Relaxed structures: Fm-3m Tl2PtCl6(111) on R-3m RbLuS2(0001)

2 cells of Tl2PtCl6(111) on 6 of RbLuS2(0001), with [10-1] along [1-100]; the film is strained by −0.3% and −0.3% in the plane and +0.3% along its normal. The learned potential PET-MAD placed the film on the substrate, for up to three pairs of terminations. DFT then relaxed up to 6 Å on each side of the interface, with the rest of the substrate held and the rest of the film rigid, and the same atoms of each slab alone.

The interface (48 Cl, 18 Lu, 8 Pt, 18 Rb, 36 S and 16 Tl atoms), relaxed in r2SCAN+rVV10:
144
Lattice="-5.9229 -3.4196 0 5.9229 -10.2587 0 0 0 60.48" pbc="T T F"
Rb 1.953 -10.271 7.851
Rb -0.021 -6.852 7.851
Rb -1.996 -3.432 7.851
S -0.009 -11.401 9.929
S 3.946 -11.398 9.92
S -1.984 -7.982 9.929
S 1.972 -7.978 9.92
S -3.958 -4.562 9.929
S -0.002 -4.559 9.92
Lu 1.95 -12.549 11.384
Lu -0.024 -9.129 11.384
Lu 3.956 -9.115 11.363
Lu -1.998 -5.71 11.384
Lu 1.981 -5.695 11.363
Lu 0.007 -2.275 11.363
S 1.977 -10.255 12.83
S 5.911 -10.263 12.831
S 0.003 -6.835 12.83
S 3.937 -6.844 12.831
S -1.971 -3.415 12.83
S 1.962 -3.424 12.831
Rb 0 -11.399 15.149
Rb -1.974 -7.979 15.149
Rb 1.974 -7.979 15.149
Rb -3.949 -4.559 15.149
Rb 0 -4.559 15.149
Rb -1.974 -1.14 15.149
S 0 -9.119 17.508
S 3.949 -9.119 17.508
S -1.974 -5.699 17.508
S 1.974 -5.699 17.508
S -3.949 -2.28 17.508
S 0 -2.28 17.508
Lu 1.974 -10.259 18.95
Lu 0 -6.839 18.95
Lu 3.949 -6.839 18.95
Lu -1.974 -3.42 18.95
Lu 1.974 -3.42 18.95
Lu 0 0 18.95
S 0 -11.399 20.392
S -1.974 -7.979 20.392
S 1.974 -7.979 20.392
S -3.949 -4.559 20.392
S 0 -4.559 20.392
S -1.974 -1.14 20.392
Rb 0 -9.119 22.75
Rb 3.949 -9.119 22.75
Rb -1.974 -5.699 22.75
Rb 1.974 -5.699 22.75
Rb -3.949 -2.28 22.75
Rb 0 -2.28 22.75
S 1.976 -10.251 25.073
S -3.94 -6.838 25.114
S -0.012 -6.84 25.116
S 3.931 -6.821 25.086
S -1.974 -3.429 25.101
S 0.009 -0.015 25.074
Lu -0.011 -11.398 26.478
Lu 3.958 -11.39 26.551
Lu -1.983 -7.981 26.603
Lu 1.976 -7.978 26.576
Lu -3.952 -4.566 26.582
Lu 0.011 -4.551 26.579
S 1.959 -12.515 27.932
S 3.953 -9.121 27.924
S 0.006 -9.164 27.966
S -1.968 -5.676 28.003
S 1.981 -5.704 27.975
S 0 -2.26 27.968
Rb -0.077 -11.601 30.245
Rb 0.048 -6.892 30.221
Rb -2.003 -3.237 30.227
Cl -1.142 -4.998 32.897
Cl -4.251 -3.157 32.863
Cl -1.087 -8.363 32.983
Cl 1.795 -6.652 33.004
Cl -1.166 -1.447 32.979
Cl 4.652 -8.355 33.171
Tl 1.829 -3.246 33.199
Tl 1.867 -10.037 33.422
Pt 5.747 -10.077 34.337
Pt -0.151 -6.671 34.305
Cl -2.069 -6.673 35.649
Cl 0.862 -1.506 35.615
Cl 0.813 -11.891 35.72
Cl 0.822 -8.315 35.738
Cl 0.769 -5.001 35.654
Cl 3.894 -10.15 35.784
Tl -2.115 -3.262 35.833
Tl 3.788 -6.628 35.891
Cl 2.847 -11.858 38.631
Cl -0.206 -10.069 38.638
Tl 5.769 -10.078 38.566
Cl 2.844 -8.306 38.635
Tl -0.154 -6.659 38.566
Cl 2.847 -5.019 38.631
Cl -3.079 -4.886 38.635
Cl -0.206 -3.23 38.638
Pt 3.805 -6.659 39.975
Pt -2.118 -3.239 39.975
Cl -1.163 -8.431 41.319
Cl 4.76 -8.299 41.322
Cl 1.889 -6.674 41.306
Cl -1.163 -4.88 41.322
Cl -4.034 -3.255 41.306
Cl -1.163 -1.591 41.319
Tl 1.824 -10.082 41.387
Tl 1.824 -3.243 41.387
Cl 0.873 -8.438 44.248
Tl 3.795 -6.659 44.182
Tl -2.128 -3.239 44.182
Cl 0.873 -1.599 44.248
Cl 0.87 -11.725 44.252
Cl 3.742 -10.069 44.255
Cl -2.18 -6.649 44.255
Cl 0.87 -4.886 44.252
Pt 1.83 -10.078 45.592
Pt 1.83 -3.239 45.592
Cl 2.785 -11.719 46.939
Cl -0.085 -10.094 46.923
Cl 2.785 -8.431 46.936
Cl -3.138 -5.011 46.936
Cl 2.785 -4.88 46.939
Cl -0.085 -3.255 46.923
Tl 5.772 -10.082 47.004
Tl -0.151 -6.663 47.004
Tl 1.821 -10.084 49.82
Tl 1.821 -3.245 49.82
Cl 4.825 -8.441 49.88
Cl -1.094 -8.309 49.885
Cl 1.748 -6.664 49.883
Cl -1.098 -5.021 49.88
Cl -4.175 -3.244 49.883
Cl -1.094 -1.469 49.885
Pt 5.774 -10.081 51.248
Pt -0.148 -6.661 51.248
Tl 3.802 -6.664 52.463
Tl -2.12 -3.244 52.463
Cl 0.799 -11.845 52.581
Cl 3.863 -10.089 52.577
Cl 0.806 -8.31 52.582
Cl -2.06 -6.669 52.577
Cl 0.799 -5.006 52.581
Cl 0.806 -1.471 52.582

The strained slab of Fm-3m Tl2PtCl6(111) alone (48 Cl, 8 Pt and 16 Tl atoms), relaxed in r2SCAN+rVV10:
72
Lattice="-5.9229 -3.4196 0 5.9229 -10.2587 0 0 0 33.6" pbc="T T F"
Cl 4.825 -8.432 7.018
Cl -1.098 -8.314 7.021
Cl 1.762 -6.66 7.019
Cl -1.098 -5.012 7.018
Cl -4.16 -3.24 7.019
Cl -1.097 -1.474 7.021
Tl 1.834 -10.082 7.216
Tl 1.834 -3.244 7.216
Pt 5.78 -10.081 8.341
Pt -0.144 -6.662 8.341
Cl 0.807 -11.855 9.7
Cl 3.88 -10.082 9.701
Cl 0.806 -8.305 9.703
Cl -2.044 -6.663 9.701
Tl 3.805 -6.66 9.742
Cl 0.806 -5.016 9.7
Tl -2.116 -3.24 9.742
Cl 0.807 -1.465 9.703
Cl 2.855 -11.86 12.645
Tl 5.777 -10.081 12.58
Cl 2.852 -8.308 12.649
Tl -0.146 -6.661 12.58
Cl 2.855 -5.021 12.645
Cl -3.071 -4.888 12.649
Cl -0.198 -10.071 12.653
Cl -0.198 -3.232 12.653
Pt 3.812 -6.661 13.989
Pt -2.111 -3.242 13.989
Cl -1.156 -8.433 15.333
Cl 4.767 -8.302 15.337
Cl 1.897 -6.677 15.32
Cl -1.155 -4.882 15.337
Cl -4.026 -3.257 15.32
Cl -1.156 -1.594 15.333
Tl 1.832 -10.085 15.401
Tl 1.832 -3.246 15.401
Tl 3.802 -6.661 18.197
Tl -2.12 -3.241 18.197
Cl 0.878 -11.728 18.266
Cl 3.75 -10.071 18.27
Cl 0.881 -8.441 18.262
Cl -2.173 -6.652 18.27
Cl 0.878 -4.888 18.266
Cl 0.881 -1.602 18.262
Pt 1.838 -10.081 19.607
Pt 1.838 -3.242 19.607
Cl -0.077 -10.096 20.937
Cl -0.077 -3.257 20.937
Cl 2.793 -11.721 20.954
Tl 5.78 -10.085 21.018
Cl 2.793 -8.433 20.95
Tl -0.143 -6.665 21.018
Cl -3.13 -5.013 20.95
Cl 2.793 -4.882 20.954
Tl 1.829 -10.086 23.835
Tl 1.829 -3.247 23.835
Cl 4.833 -8.443 23.895
Cl -1.086 -8.311 23.9
Cl 1.756 -6.666 23.898
Cl -1.09 -5.023 23.895
Cl -4.167 -3.247 23.898
Cl -1.086 -1.472 23.9
Pt 5.782 -10.083 25.262
Pt -0.141 -6.664 25.262
Tl 3.81 -6.666 26.477
Tl -2.113 -3.247 26.477
Cl 0.807 -11.848 26.596
Cl 3.871 -10.091 26.591
Cl 0.814 -8.313 26.596
Cl -2.052 -6.671 26.591
Cl 0.807 -5.008 26.596
Cl 0.814 -1.474 26.596
